Trigonal LuIn5C3At6 from first principles

This crystal was derived from Lu2CAt2 (P-3m1; itself a constructed crystal) by replacing 83.3% of the Lu by In in an ordered pattern.

Method
The geometry is from r2SCAN+D3(BJ) (VASP, 520 eV cutoff) under symmetry constraints. Values from rev-vdW-DF2 (VASP) follow a separate relaxation.

Computing times, on virtual CPUs of a shared Intel Xeon server
Method | k-points | One run
r2SCAN+D3(BJ) (VASP) | 6×6×3 | 4 min on 8 CPUs
rev-vdW-DF2 (VASP) | 6×6×3 | 3 min on 12 CPUs
One run is the wall time to compute the 15-atom cell from scratch, at fixed geometry with those k-points, plus any analysis of its bands, orbitals and charges, which differs between methods.

The formation energy's elemental references include diamond-cubic C. Spin-orbit coupling splits the 6p bands of At by 2 eV or more, so the gaps, masses and densities of states of a method without it are rough. The density of states is a broadened average over interpolated bands, and can be 20% or more from the value at the Fermi level itself.

Properties
Property | r2SCAN+D3(BJ) | rev-vdW-DF2
Formation energy (eV/atom) | −0.002 | 0.133
Volume per atom (Å³) | 26.44 | 26.52
Density of states within 0.4 eV of E_F (states/eV per atom) | 0.21 | 0.34

It has no band gap in r2SCAN+D3(BJ), and the states at the Fermi level are mainly At p.

Stability
Its r2SCAN+D3(BJ) energy of mixing from Lu2CAt2 and In2CAt2 in the P-3m1 structure is −14 meV/atom.

Structure
The crystal is trigonal (P31m). Its primitive cell in POSCAR format:
LuIn5C3At6
1.0
5.7414 3.3148 0
0 -6.6296 0
0 0 -10.4204
C In Lu At
3 5 1 6
Direct
0 0.9948 0.0009
0.3386 0.6719 0.0009
0.6614 0.3333 0.0009
0 0.6847 0.8875
0.3514 0.3333 0.8875
0.6486 0.9819 0.8875
0.3333 0 0.1163
0.6667 0.6667 0.1163
0 0.3333 0.1011
0 0.6609 0.3252
0.3275 0.3333 0.3252
0.6725 0.0058 0.3252
0.3333 0 0.6678
0.6667 0.6667 0.6678
0 0.3333 0.6898